Relaxed structures from a DFT study of Cl on Se's site in free-standing monolayer 2H-WSe2

They can include metastable forms and reference structures, such as a clean host or a free molecule. Learned potentials proposed many of the starting structures, and made any amorphous part.

A slab (ClSe161W81, charge +1), relaxed in r2SCAN+rVV10:
243
Lattice="29.6926 0 0 -14.8463 25.7145 0 0 0 19" pbc="T T F"
Se 0 1.905 7.824
Se 3.3 1.917 7.826
Se 6.598 1.91 7.837
Se 9.897 1.907 7.84
Se 13.197 1.907 7.841
Se 16.496 1.907 7.841
Se 19.795 1.908 7.84
Se 23.095 1.909 7.838
Se 26.393 1.917 7.827
Se -1.66 4.757 7.826
Se 1.66 4.758 7.826
Se 4.952 4.765 7.84
Se 8.25 4.765 7.841
Se 11.548 4.764 7.842
Se 14.846 4.764 7.843
Se 18.144 4.764 7.842
Se 21.442 4.765 7.841
Se 24.74 4.764 7.84
Se -3.303 7.617 7.838
Se 0 7.613 7.837
Se 3.303 7.617 7.838
Se 6.602 7.62 7.841
Se 9.9 7.621 7.843
Se 13.198 7.62 7.844
Se 16.495 7.62 7.844
Se 19.793 7.621 7.843
Se 23.091 7.62 7.841
Se -4.952 10.474 7.84
Se -1.65 10.472 7.837
Se 1.651 10.472 7.838
Se 4.952 10.474 7.84
Se 8.25 10.476 7.842
Se 11.549 10.476 7.844
Se 14.846 10.476 7.845
Se 18.144 10.476 7.844
Se 21.442 10.476 7.842
Se -6.6 13.332 7.841
Se -3.301 13.331 7.839
Se 0 13.331 7.837
Se 3.301 13.331 7.839
Se 6.6 13.332 7.841
Se 9.899 13.332 7.843
Se 13.197 13.332 7.844
Se 16.495 13.332 7.844
Se 19.793 13.332 7.843
Se -8.25 16.189 7.841
Se -4.951 16.19 7.839
Se -1.65 16.189 7.838
Se 1.65 16.189 7.838
Se 4.951 16.19 7.839
Se 8.25 16.189 7.841
Se 11.548 16.188 7.842
Se 14.846 16.188 7.843
Se 18.144 16.188 7.842
Se -9.9 19.047 7.84
Se -6.601 19.048 7.839
Se -3.301 19.048 7.838
Se 0 19.048 7.838
Se 3.301 19.048 7.838
Se 6.601 19.048 7.839
Se 9.9 19.047 7.84
Se 13.198 19.044 7.841
Se 16.495 19.044 7.841
Se -11.551 21.903 7.838
Se -8.252 21.906 7.837
Se -4.951 21.906 7.838
Se -1.65 21.906 7.838
Se 1.65 21.906 7.838
Se 4.951 21.906 7.838
Se 8.252 21.906 7.837
Se 11.552 21.903 7.838
Se 14.846 21.901 7.84
Se -13.207 24.756 7.826
Se -9.904 24.766 7.836
Se -6.601 24.765 7.837
Se -3.301 24.764 7.839
Se 0 24.764 7.839
Se 3.301 24.764 7.839
Se 6.601 24.765 7.837
Se 9.903 24.765 7.837
Se 13.206 24.756 7.826
W 3.281 0.011 9.494
W 6.593 0.005 9.501
W 9.894 0.002 9.504
W 13.196 0.002 9.504
W 16.497 0.002 9.504
W 19.798 0.002 9.503
W 23.1 0.005 9.501
W 26.411 0.01 9.494
W 1.656 2.862 9.482
W 4.945 2.859 9.504
W 8.246 2.86 9.505
W 11.546 2.859 9.506
W 14.846 2.859 9.507
W 18.146 2.859 9.506
W 21.447 2.86 9.505
W 24.747 2.858 9.505
W 28.036 2.861 9.482
W -3.298 5.711 9.505
W 0 5.694 9.494
W 3.298 5.711 9.505
W 6.6 5.715 9.506
W 9.898 5.715 9.507
W 13.197 5.715 9.509
W 16.496 5.715 9.509
W 19.794 5.715 9.508
W 23.093 5.715 9.507
W -1.651 8.565 9.501
W 1.651 8.565 9.502
W 4.95 8.569 9.506
W 8.249 8.572 9.509
W 11.548 8.572 9.51
W 14.846 8.572 9.51
W 18.145 8.572 9.51
W 21.443 8.571 9.508
W 24.742 8.569 9.505
W -6.6 11.427 9.506
W -3.299 11.425 9.503
W 0 11.423 9.502
W 3.3 11.425 9.503
W 6.6 11.427 9.506
W 9.899 11.428 9.509
W 13.197 11.428 9.51
W 16.495 11.428 9.51
W 19.794 11.428 9.509
W -8.249 14.285 9.507
W -4.95 14.284 9.504
W -1.65 14.283 9.503
W 1.65 14.283 9.503
W 4.95 14.284 9.504
W 8.249 14.285 9.507
W 11.548 14.285 9.509
W 14.846 14.285 9.51
W 18.145 14.285 9.509
W -9.899 17.143 9.506
W -6.6 17.143 9.504
W -3.3 17.142 9.503
W 0 17.142 9.502
W 3.3 17.142 9.503
W 6.6 17.143 9.504
W 9.899 17.143 9.506
W 13.197 17.142 9.507
W 16.495 17.142 9.507
W -8.251 20.002 9.504
W -4.951 20.001 9.503
W -1.651 20.001 9.502
W 1.651 20.001 9.502
W 4.951 20.001 9.503
W 8.251 20.002 9.504
W 11.551 20 9.506
W 14.846 19.998 9.507
W 18.142 20.001 9.505
W -13.199 22.86 9.504
W -9.905 22.86 9.501
W -6.603 22.86 9.502
W -3.301 22.859 9.503
W 0 22.859 9.503
W 3.301 22.859 9.503
W 6.603 22.86 9.502
W 9.904 22.859 9.501
W 13.2 22.86 9.505
W 14.846 25.707 9.482
Cl -0.001 1.905 11.042
Se 3.29 1.908 11.162
Se 6.597 1.906 11.168
Se 9.896 1.906 11.17
Se 13.196 1.905 11.171
Se 16.496 1.905 11.171
Se 19.796 1.905 11.17
Se 23.095 1.905 11.169
Se 26.403 1.907 11.163
Se -1.647 4.753 11.163
Se 1.647 4.753 11.163
Se 4.95 4.763 11.17
Se 8.249 4.763 11.172
Se 11.547 4.762 11.173
Se 14.846 4.762 11.174
Se 18.145 4.762 11.173
Se 21.444 4.762 11.172
Se 24.742 4.763 11.171
Se -3.299 7.618 11.169
Se 0 7.606 11.161
Se 3.299 7.618 11.169
Se 6.6 7.62 11.173
Se 9.898 7.62 11.174
Se 13.197 7.619 11.175
Se 16.496 7.619 11.175
Se 19.794 7.62 11.175
Se 23.093 7.62 11.172
Se -4.949 10.475 11.17
Se -1.649 10.471 11.167
Se 1.649 10.471 11.167
Se 4.949 10.475 11.17
Se 8.248 10.477 11.173
Se 11.547 10.476 11.175
Se 14.846 10.476 11.176
Se 18.145 10.476 11.175
Se 21.444 10.477 11.173
Se -6.598 13.333 11.171
Se -3.299 13.331 11.168
Se 0 13.33 11.167
Se 3.299 13.331 11.168
Se 6.598 13.333 11.171
Se 9.897 13.334 11.174
Se 13.197 13.333 11.175
Se 16.496 13.333 11.175
Se 19.795 13.334 11.174
Se -8.248 16.191 11.171
Se -4.949 16.19 11.169
Se -1.65 16.189 11.167
Se 1.65 16.189 11.167
Se 4.949 16.19 11.169
Se 8.248 16.191 11.171
Se 11.547 16.19 11.173
Se 14.846 16.19 11.174
Se 18.146 16.19 11.173
Se -9.899 19.049 11.17
Se -6.6 19.049 11.168
Se -3.3 19.048 11.167
Se 0 19.048 11.167
Se 3.3 19.048 11.167
Se 6.6 19.049 11.168
Se 9.899 19.049 11.17
Se 13.197 19.046 11.173
Se 16.496 19.047 11.172
Se -11.549 21.906 11.168
Se -8.253 21.909 11.167
Se -4.952 21.907 11.167
Se -1.651 21.906 11.167
Se 1.651 21.906 11.167
Se 4.952 21.907 11.167
Se 8.252 21.909 11.167
Se 11.549 21.906 11.169
Se 14.847 21.903 11.171
Se -13.203 24.769 11.162
Se -9.91 24.769 11.16
Se -6.604 24.764 11.167
Se -3.301 24.763 11.168
Se 0 24.763 11.169
Se 3.301 24.763 11.168
Se 6.603 24.764 11.167
Se 9.909 24.769 11.16
Se 13.203 24.769 11.163

A slab (ClSe71W36, net moment 1 μB), relaxed in rev-vdW-DF2:
108
Lattice="19.8263 0 0 -9.9132 17.1701 0 0 0 19" pbc="T T F"
Se 0 1.912 7.833
Se 3.293 1.926 7.834
Se 6.601 1.912 7.84
Se 9.913 1.91 7.84
Se 13.226 1.912 7.84
Se 16.534 1.926 7.835
Se -1.654 4.762 7.834
Se 1.654 4.762 7.834
Se 4.952 4.77 7.842
Se 8.259 4.769 7.839
Se 11.567 4.769 7.84
Se 14.874 4.77 7.843
Se -3.304 7.627 7.838
Se 0 7.625 7.839
Se 3.304 7.627 7.837
Se 6.608 7.629 7.837
Se 9.913 7.628 7.836
Se 13.219 7.629 7.837
Se -4.956 10.49 7.833
Se -1.652 10.49 7.834
Se 1.652 10.49 7.834
Se 4.956 10.49 7.833
Se 8.261 10.487 7.828
Se 11.566 10.487 7.828
Se -6.606 13.347 7.821
Se 6.606 13.347 7.821
Se 9.913 13.347 7.82
Se -3.304 13.356 7.83
Se 0 13.356 7.834
Se 3.304 13.356 7.83
Se -8.256 16.196 7.788
Se -4.963 16.224 7.833
Se -1.652 16.219 7.833
Se 1.652 16.219 7.833
Se 4.963 16.224 7.833
Se 8.256 16.196 7.788
W 9.912 17.132 9.432
W 3.273 0.007 9.5
W 6.608 -0.001 9.515
W 9.913 -0.001 9.518
W 13.219 -0.001 9.515
W 16.553 0.006 9.5
W -1.646 2.876 9.522
W 1.647 2.877 9.522
W 4.946 2.865 9.525
W 8.258 2.863 9.52
W 11.569 2.863 9.52
W 14.88 2.864 9.525
W -3.298 5.722 9.524
W 0 5.71 9.521
W 3.298 5.722 9.524
W 6.607 5.724 9.521
W 9.913 5.722 9.52
W 13.219 5.724 9.521
W -4.957 8.585 9.517
W -1.653 8.583 9.517
W 1.653 8.583 9.517
W 4.957 8.585 9.517
W 8.26 8.584 9.516
W 11.566 8.584 9.516
W -3.305 11.448 9.513
W 0 11.446 9.514
W 3.305 11.448 9.513
W 6.613 11.446 9.51
W 9.913 11.441 9.507
W 13.214 11.446 9.51
W -8.258 14.309 9.496
W -4.962 14.307 9.507
W -1.655 14.311 9.513
W 1.655 14.311 9.513
W 4.962 14.307 9.507
W 8.258 14.309 9.496
Se 3.294 1.902 11.199
Se 6.604 1.904 11.199
Se 9.913 1.907 11.199
Se 13.222 1.904 11.199
Se 16.533 1.902 11.199
Cl 0 2.031 11.189
Se -1.65 4.773 11.212
Se 1.65 4.774 11.212
Se 4.955 4.771 11.205
Se 8.26 4.769 11.202
Se 11.566 4.769 11.202
Se 14.872 4.771 11.205
Se -3.304 7.635 11.201
Se 0 7.628 11.198
Se 3.304 7.635 11.201
Se 6.609 7.634 11.2
Se 9.913 7.633 11.198
Se 13.218 7.634 11.2
Se -4.959 10.497 11.194
Se -1.653 10.495 11.195
Se 1.653 10.495 11.195
Se 4.959 10.497 11.193
Se 8.263 10.495 11.194
Se 11.563 10.495 11.194
Se -6.615 13.36 11.189
Se -3.31 13.359 11.192
Se 0 13.357 11.193
Se 3.31 13.359 11.192
Se 6.615 13.359 11.189
Se 9.913 13.358 11.176
Se -8.291 16.227 11.175
Se -4.978 16.221 11.181
Se -1.655 16.215 11.199
Se 1.655 16.215 11.199
Se 4.978 16.221 11.181
Se 8.29 16.227 11.175

A slab (ClSe161W81, net moment 1 μB), relaxed in r2SCAN+rVV10:
243
Lattice="29.6926 0 0 -14.8463 25.7145 0 0 0 19" pbc="T T F"
Se -4.949 10.475 7.85
Se -1.649 10.474 7.85
Se 1.649 10.474 7.85
Se 4.949 10.475 7.85
Se -6.597 13.331 7.846
Se -3.298 13.332 7.846
Se 0 13.333 7.847
Se 3.299 13.332 7.846
Se 6.597 13.331 7.846
Se 9.896 13.329 7.844
Se 13.196 13.328 7.843
Se 16.497 13.328 7.843
Se 19.796 13.329 7.844
Se -8.245 16.187 7.84
Se -4.947 16.19 7.843
Se -1.649 16.191 7.846
Se 1.649 16.191 7.846
Se 4.947 16.19 7.844
Se 8.245 16.187 7.84
Se 11.545 16.185 7.835
Se 14.846 16.184 7.834
Se 18.148 16.185 7.835
Se -9.892 19.043 7.832
Se -6.595 19.047 7.839
Se -3.298 19.049 7.845
Se 0 19.05 7.847
Se 3.298 19.049 7.845
Se 6.595 19.047 7.84
Se 9.892 19.043 7.832
Se 13.193 19.039 7.823
Se 16.499 19.039 7.823
Se -11.536 21.893 7.815
Se -8.243 21.906 7.835
Se -4.947 21.908 7.846
Se -1.649 21.908 7.85
Se 4.947 21.908 7.846
Se 8.243 21.906 7.835
Se 11.536 21.893 7.816
Se 14.846 21.895 7.81
Se -13.162 24.735 7.767
Se 13.162 24.735 7.767
Se -9.896 24.771 7.837
Se -6.599 24.767 7.847
Se 6.598 24.767 7.847
Se 9.896 24.771 7.837
Se 0 1.903 7.862
Se 3.283 1.93 7.853
Se 6.59 1.912 7.856
Se 9.894 1.908 7.857
Se 13.196 1.906 7.858
Se 16.497 1.906 7.858
Se 19.798 1.908 7.857
Se 23.102 1.912 7.856
Se 26.409 1.93 7.853
Se -1.653 4.752 7.86
Se 1.653 4.753 7.86
Se 4.946 4.764 7.859
Se 8.246 4.763 7.858
Se 11.546 4.762 7.859
Se 14.846 4.761 7.859
Se 18.147 4.762 7.859
Se 21.447 4.763 7.858
Se 24.746 4.764 7.859
Se -3.299 7.618 7.853
Se 0 7.613 7.855
Se 3.299 7.618 7.853
Se 6.598 7.617 7.855
Se 9.897 7.617 7.856
Se 13.197 7.616 7.856
Se 16.496 7.616 7.856
Se 19.796 7.617 7.856
Se 23.094 7.617 7.855
Se 8.248 10.473 7.85
Se 11.547 10.472 7.85
Se 14.846 10.472 7.85
Se 18.146 10.472 7.85
Se 21.445 10.473 7.85
Se 1.649 21.908 7.85
Se -3.3 24.766 7.853
Se 0 24.765 7.855
Se 3.3 24.766 7.854
W 14.846 25.632 9.376
W 3.281 0.006 9.489
W 6.595 0.001 9.511
W 9.894 0 9.518
W 13.196 0 9.521
W 16.497 0 9.521
W 19.799 0 9.518
W 23.098 0 9.511
W 26.412 0.006 9.489
W -1.64 2.868 9.532
W 1.64 2.868 9.533
W 4.939 2.86 9.525
W 8.243 2.858 9.521
W 11.545 2.857 9.523
W 14.846 2.857 9.524
W 18.148 2.857 9.523
W 21.45 2.858 9.522
W 24.754 2.86 9.525
W -3.299 5.719 9.524
W 0 5.707 9.523
W 3.299 5.719 9.524
W 6.596 5.715 9.523
W 9.896 5.714 9.523
W 13.196 5.714 9.523
W 16.497 5.714 9.523
W 19.797 5.714 9.523
W 23.096 5.715 9.523
W -4.949 8.573 9.518
W -1.65 8.571 9.517
W 1.65 8.571 9.517
W 4.949 8.573 9.518
W 8.247 8.572 9.519
W 11.547 8.571 9.519
W 14.846 8.571 9.519
W 18.146 8.571 9.519
W 21.445 8.572 9.519
W -6.598 11.429 9.514
W -3.299 11.429 9.513
W 0 11.429 9.513
W 3.299 11.429 9.513
W 6.598 11.429 9.513
W 9.897 11.428 9.513
W 13.197 11.428 9.513
W 16.496 11.428 9.513
W 19.795 11.428 9.513
W -8.248 14.285 9.508
W -4.949 14.286 9.51
W -1.65 14.286 9.511
W 1.65 14.286 9.511
W 4.949 14.286 9.51
W 8.248 14.285 9.508
W 11.547 14.285 9.505
W 14.846 14.284 9.504
W 18.146 14.285 9.505
W -9.897 17.141 9.5
W -6.598 17.143 9.506
W -3.299 17.144 9.509
W 0 17.144 9.511
W 3.299 17.144 9.509
W 6.598 17.143 9.506
W 9.897 17.141 9.5
W 13.196 17.141 9.495
W 16.497 17.141 9.495
W -11.547 19.998 9.49
W -8.248 20 9.5
W -4.95 20.001 9.508
W -1.65 20.001 9.512
W 1.65 20.001 9.512
W 4.949 20.001 9.508
W 8.248 20 9.5
W 11.547 19.997 9.49
W 14.846 19.994 9.481
W -13.188 22.856 9.466
W -9.902 22.855 9.491
W -6.601 22.858 9.507
W -3.3 22.858 9.514
W 0 22.858 9.517
W 3.3 22.858 9.515
W 6.601 22.858 9.507
W 9.902 22.855 9.491
W 13.188 22.856 9.466
Se 14.846 21.91 11.129
Se -13.231 24.773 11.127
Se 13.23 24.773 11.127
Se 3.288 1.892 11.181
Se 6.592 1.9 11.183
Se 9.893 1.903 11.185
Se 13.195 1.904 11.187
Se 16.497 1.904 11.187
Se 19.8 1.903 11.185
Se 23.101 1.9 11.183
Se 26.405 1.891 11.18
Cl 0 2.087 11.233
Se -1.655 4.775 11.192
Se 1.655 4.775 11.192
Se 4.947 4.764 11.19
Se 8.246 4.762 11.188
Se 11.546 4.762 11.188
Se 14.846 4.762 11.188
Se 18.147 4.762 11.188
Se 21.447 4.762 11.188
Se 24.746 4.764 11.19
Se -3.3 7.627 11.185
Se 0 7.62 11.182
Se 3.3 7.627 11.185
Se 6.598 7.622 11.185
Se 9.897 7.621 11.185
Se 13.196 7.621 11.186
Se 16.496 7.621 11.186
Se 19.796 7.621 11.185
Se 23.095 7.622 11.185
Se -4.949 10.48 11.18
Se -1.649 10.479 11.179
Se 1.649 10.479 11.179
Se 4.949 10.48 11.18
Se 8.248 10.48 11.18
Se 11.547 10.479 11.18
Se 14.846 10.479 11.18
Se 18.145 10.479 11.18
Se 21.445 10.48 11.18
Se -6.599 13.336 11.175
Se -3.299 13.336 11.176
Se 0 13.335 11.176
Se 3.299 13.336 11.176
Se 6.599 13.336 11.175
Se 9.898 13.337 11.174
Se 13.197 13.337 11.172
Se 16.495 13.337 11.172
Se 19.794 13.337 11.174
Se -8.25 16.193 11.169
Se -4.95 16.192 11.173
Se -1.65 16.192 11.175
Se 1.65 16.192 11.175
Se 4.95 16.192 11.173
Se 8.25 16.193 11.17
Se 11.549 16.194 11.165
Se 14.846 16.194 11.163
Se 18.144 16.194 11.165
Se -9.902 19.05 11.161
Se -6.603 19.049 11.169
Se -3.302 19.048 11.174
Se 0 19.048 11.176
Se 3.301 19.048 11.175
Se 6.603 19.049 11.169
Se 9.902 19.05 11.161
Se 13.2 19.051 11.154
Se 16.493 19.051 11.154
Se -11.558 21.907 11.15
Se -8.258 21.906 11.164
Se -4.954 21.904 11.174
Se -1.651 21.904 11.179
Se 1.651 21.904 11.179
Se 4.954 21.904 11.174
Se 8.258 21.906 11.164
Se 11.558 21.907 11.15
Se -9.918 24.76 11.157
Se -6.607 24.759 11.178
Se -3.303 24.76 11.182
Se 0 24.761 11.184
Se 3.303 24.76 11.183
Se 6.607 24.759 11.178
Se 9.918 24.76 11.157

A slab (ClSe71W36, charge -1), relaxed in rev-vdW-DF2:
108
Lattice="19.8263 0 0 -9.9132 17.1701 0 0 0 19" pbc="T T F"
Se 0.001 1.909 7.577
Se 3.26 1.945 7.84
Se 6.599 1.91 7.811
Se 9.913 1.91 7.818
Se 13.226 1.91 7.812
Se 16.565 1.946 7.839
Se -1.664 4.712 7.841
Se 1.662 4.712 7.841
Se 4.967 4.776 7.809
Se 8.262 4.769 7.821
Se 11.563 4.768 7.821
Se 14.858 4.776 7.809
Se -3.302 7.622 7.811
Se -0.001 7.607 7.808
Se 3.301 7.622 7.81
Se 6.608 7.632 7.819
Se 9.913 7.63 7.82
Se 13.217 7.631 7.82
Se -4.959 10.491 7.816
Se -1.653 10.485 7.816
Se 1.652 10.485 7.816
Se 4.958 10.491 7.815
Se 8.259 10.49 7.818
Se 11.566 10.49 7.818
Se 9.913 13.34 7.805
Se -6.615 13.361 7.808
Se -3.311 13.358 7.815
Se 0 13.355 7.811
Se 3.31 13.358 7.815
Se 6.614 13.361 7.808
Se -8.319 16.236 7.841
Se -4.978 16.229 7.807
Se -1.659 16.221 7.817
Se 1.658 16.221 7.817
Se 4.977 16.229 7.807
Se 8.318 16.236 7.84
W 3.285 0.01 9.487
W 6.592 0.003 9.493
W 9.913 0.002 9.495
W 13.233 0.003 9.494
W 16.54 0.01 9.486
W -0.001 0.218 9.476
W -1.467 2.752 9.475
W 1.467 2.753 9.477
W 4.971 2.889 9.497
W 8.254 2.856 9.499
W 11.571 2.856 9.499
W 14.854 2.89 9.498
W -0.001 5.703 9.488
W 3.336 5.723 9.497
W 6.609 5.724 9.5
W 9.912 5.723 9.502
W 13.216 5.724 9.501
W 16.489 5.723 9.497
W -4.949 8.582 9.498
W -1.647 8.569 9.493
W 1.646 8.569 9.493
W 4.948 8.582 9.497
W 8.26 8.584 9.5
W 11.565 8.584 9.5
W -3.307 11.445 9.493
W 0 11.446 9.492
W 3.306 11.445 9.493
W 9.913 11.445 9.497
W -6.607 11.454 9.496
W 6.607 11.455 9.495
W -4.968 14.32 9.492
W -1.654 14.309 9.492
W 1.653 14.309 9.492
W 4.967 14.321 9.492
W 8.277 14.279 9.494
W 11.549 14.278 9.494
Se 16.569 1.928 11.15
Se -1.648 4.717 11.149
Se -8.305 16.244 11.147
Se 8.303 16.244 11.148
Se 3.258 1.927 11.151
Se 6.597 1.904 11.182
Se 9.912 1.906 11.178
Se 13.228 1.904 11.183
Se 1.647 4.719 11.15
Se 4.964 4.774 11.189
Se 8.26 4.767 11.18
Se 11.564 4.767 11.181
Se 14.861 4.774 11.19
Se -3.297 7.624 11.182
Se -0.001 7.603 11.174
Se 3.296 7.624 11.182
Se 6.606 7.633 11.179
Se 9.912 7.632 11.181
Se 13.219 7.633 11.18
Se -4.956 10.494 11.175
Se -1.651 10.486 11.169
Se 1.65 10.486 11.169
Se 4.956 10.494 11.174
Se 8.258 10.494 11.177
Se 11.567 10.494 11.178
Se 9.913 13.344 11.186
Se -6.612 13.364 11.18
Se -3.311 13.36 11.168
Se 0 13.354 11.172
Se 3.31 13.36 11.168
Se 6.612 13.365 11.18
Se -4.983 16.23 11.173
Se -1.661 16.218 11.17
Se 1.659 16.218 11.17
Se 4.982 16.23 11.173
Cl 0.001 1.91 11.423

A slab (ClSe161W81, charge -1), relaxed in r2SCAN+rVV10:
243
Lattice="29.6926 0 0 -14.8463 25.7145 0 0 0 19" pbc="T T F"
Se 0 1.904 7.588
Se 6.586 1.907 7.826
Se 9.891 1.907 7.836
Se 13.195 1.905 7.837
Se 16.497 1.905 7.837
Se 19.802 1.907 7.836
Se 23.106 1.907 7.826
Se 4.96 4.768 7.825
Se 8.249 4.762 7.839
Se 11.547 4.762 7.841
Se 14.846 4.762 7.842
Se 18.145 4.762 7.841
Se 21.443 4.762 7.839
Se 24.732 4.768 7.825
Se -3.295 7.607 7.826
Se 0 7.591 7.822
Se 3.295 7.607 7.826
Se 6.599 7.62 7.839
Se 9.897 7.619 7.843
Se 13.196 7.619 7.846
Se 16.496 7.619 7.846
Se 19.795 7.619 7.843
Se 23.093 7.621 7.839
Se -4.948 10.47 7.836
Se -1.649 10.463 7.833
Se 1.648 10.463 7.833
Se 4.947 10.47 7.836
Se 8.248 10.477 7.841
Se 11.547 10.476 7.846
Se 14.846 10.477 7.848
Se 18.145 10.476 7.846
Se 21.444 10.477 7.842
Se -6.599 13.332 7.838
Se -3.299 13.328 7.833
Se 0 13.327 7.831
Se 3.299 13.328 7.833
Se 6.598 13.332 7.838
Se 9.898 13.334 7.843
Se 13.197 13.334 7.847
Se 16.496 13.334 7.847
Se 19.795 13.334 7.843
Se -8.25 16.192 7.839
Se -4.95 16.19 7.834
Se -1.65 16.188 7.831
Se 1.65 16.188 7.831
Se 4.95 16.19 7.834
Se 8.249 16.192 7.839
Se 11.547 16.191 7.843
Se 14.846 16.191 7.845
Se 18.145 16.191 7.843
Se -3.302 19.048 7.832
Se 0 19.048 7.83
Se 3.301 19.048 7.832
Se 13.196 19.046 7.841
Se 16.497 19.046 7.841
Se -9.903 19.052 7.838
Se -6.603 19.051 7.834
Se 6.603 19.051 7.834
Se 9.903 19.052 7.838
Se -11.556 21.914 7.827
Se -8.259 21.913 7.834
Se -4.955 21.908 7.831
Se -1.652 21.906 7.831
Se 1.651 21.906 7.831
Se 4.954 21.908 7.831
Se 8.259 21.912 7.834
Se 11.555 21.914 7.827
Se 14.846 21.891 7.827
Se -9.922 24.776 7.823
Se -6.611 24.767 7.833
Se -3.304 24.764 7.833
Se 0 24.763 7.833
Se 3.304 24.764 7.833
Se 6.611 24.767 7.833
Se 9.922 24.776 7.823
Se 3.253 1.944 7.856
Se 26.439 1.944 7.856
Se -1.661 4.702 7.856
Se 1.661 4.702 7.856
Se -13.255 24.781 7.857
Se 13.254 24.781 7.857
W 3.279 0.011 9.487
W 6.577 0.005 9.494
W 9.89 0.001 9.497
W 13.194 -0.002 9.498
W 16.498 -0.002 9.498
W 19.802 0.001 9.497
W 23.115 0.005 9.494
W 26.413 0.011 9.487
W 0 0.223 9.475
W -1.457 2.745 9.474
W 1.457 2.745 9.475
W 4.965 2.887 9.497
W 8.236 2.851 9.5
W 11.544 2.855 9.502
W 14.846 2.855 9.503
W 18.149 2.855 9.502
W 21.456 2.851 9.5
W 24.727 2.887 9.497
W 0 5.692 9.486
W 3.334 5.713 9.497
W 6.598 5.714 9.502
W 9.898 5.713 9.505
W 13.196 5.712 9.508
W 16.496 5.712 9.508
W 19.795 5.713 9.505
W 23.094 5.714 9.502
W 26.359 5.714 9.497
W -4.938 8.564 9.5
W -1.644 8.551 9.494
W 1.643 8.551 9.494
W 4.938 8.564 9.5
W 8.247 8.572 9.506
W 11.545 8.571 9.51
W 14.846 8.571 9.511
W 18.147 8.571 9.51
W 21.446 8.572 9.506
W -6.595 11.427 9.503
W -3.297 11.422 9.497
W 0 11.421 9.494
W 3.297 11.422 9.497
W 6.595 11.427 9.503
W 9.895 11.429 9.508
W 13.196 11.429 9.512
W 16.496 11.429 9.512
W 19.797 11.429 9.509
W -8.246 14.287 9.505
W -4.946 14.285 9.499
W -1.649 14.282 9.495
W 1.648 14.282 9.495
W 4.946 14.285 9.499
W 8.246 14.287 9.505
W 11.545 14.287 9.509
W 14.846 14.287 9.511
W 18.147 14.287 9.509
W -9.897 17.147 9.504
W -6.598 17.146 9.5
W -3.299 17.143 9.496
W 0 17.142 9.495
W 3.299 17.143 9.496
W 6.598 17.146 9.5
W 9.897 17.147 9.504
W 13.195 17.143 9.508
W 16.497 17.143 9.508
W -11.548 20.013 9.502
W -8.253 20.006 9.498
W -4.951 20.003 9.496
W -1.65 20 9.494
W 1.65 20 9.494
W 4.951 20.003 9.496
W 8.252 20.006 9.498
W 11.548 20.013 9.502
W 14.846 20 9.504
W 13.215 22.827 9.499
W 16.478 22.827 9.499
W -9.913 22.873 9.495
W -6.605 22.861 9.495
W -3.303 22.858 9.495
W 0 22.857 9.495
W 3.303 22.858 9.495
W 6.605 22.861 9.495
W 9.912 22.873 9.495
Se 3.25 1.928 11.133
Se 26.443 1.928 11.133
Se -1.645 4.708 11.132
Se 1.644 4.708 11.132
Se -13.241 24.794 11.134
Se 13.241 24.794 11.134
Se 6.583 1.902 11.169
Se 9.888 1.903 11.163
Se 13.194 1.901 11.165
Se 16.498 1.901 11.165
Se 19.804 1.903 11.163
Se 23.11 1.902 11.169
Se 4.955 4.766 11.174
Se 8.246 4.758 11.166
Se 11.545 4.757 11.17
Se 14.846 4.757 11.171
Se 18.147 4.757 11.17
Se 21.447 4.758 11.166
Se 24.737 4.766 11.174
Se -3.289 7.607 11.169
Se 0 7.585 11.159
Se 3.289 7.607 11.169
Se 6.593 7.619 11.166
Se 9.893 7.617 11.171
Se 13.195 7.616 11.174
Se 16.497 7.616 11.174
Se 19.799 7.617 11.171
Se 23.099 7.619 11.166
Se -4.943 10.469 11.164
Se -1.646 10.461 11.156
Se 1.645 10.461 11.156
Se 4.942 10.469 11.164
Se 8.243 10.476 11.17
Se 11.544 10.476 11.174
Se 14.846 10.476 11.176
Se 18.148 10.476 11.174
Se 21.45 10.476 11.17
Se -6.594 13.333 11.166
Se -3.296 13.328 11.161
Se 0 13.326 11.159
Se 3.295 13.328 11.161
Se 6.593 13.333 11.166
Se 9.893 13.335 11.172
Se 13.195 13.335 11.175
Se 16.497 13.335 11.175
Se 19.799 13.335 11.172
Se -8.246 16.195 11.167
Se -4.947 16.191 11.162
Se -1.649 16.189 11.159
Se 1.649 16.189 11.159
Se 4.947 16.191 11.162
Se 8.245 16.195 11.167
Se 11.544 16.194 11.172
Se 14.846 16.195 11.173
Se 18.148 16.194 11.172
Se -3.3 19.049 11.159
Se 0 19.048 11.159
Se 3.3 19.049 11.159
Se -9.9 19.057 11.165
Se -6.601 19.053 11.162
Se 6.601 19.053 11.162
Se 9.9 19.057 11.165
Se 13.194 19.052 11.169
Se 16.498 19.052 11.169
Se -11.552 21.92 11.171
Se -8.259 21.916 11.158
Se -4.955 21.909 11.159
Se -1.652 21.905 11.159
Se 1.651 21.905 11.159
Se 4.954 21.909 11.159
Se 8.259 21.916 11.158
Se 11.552 21.92 11.17
Se 14.846 21.897 11.176
Se -9.927 24.78 11.16
Se -6.614 24.766 11.157
Se -3.306 24.762 11.161
Se 0 24.76 11.162
Se 3.305 24.762 11.161
Se 6.613 24.766 11.157
Se 9.927 24.78 11.16
Cl 0 1.904 11.412
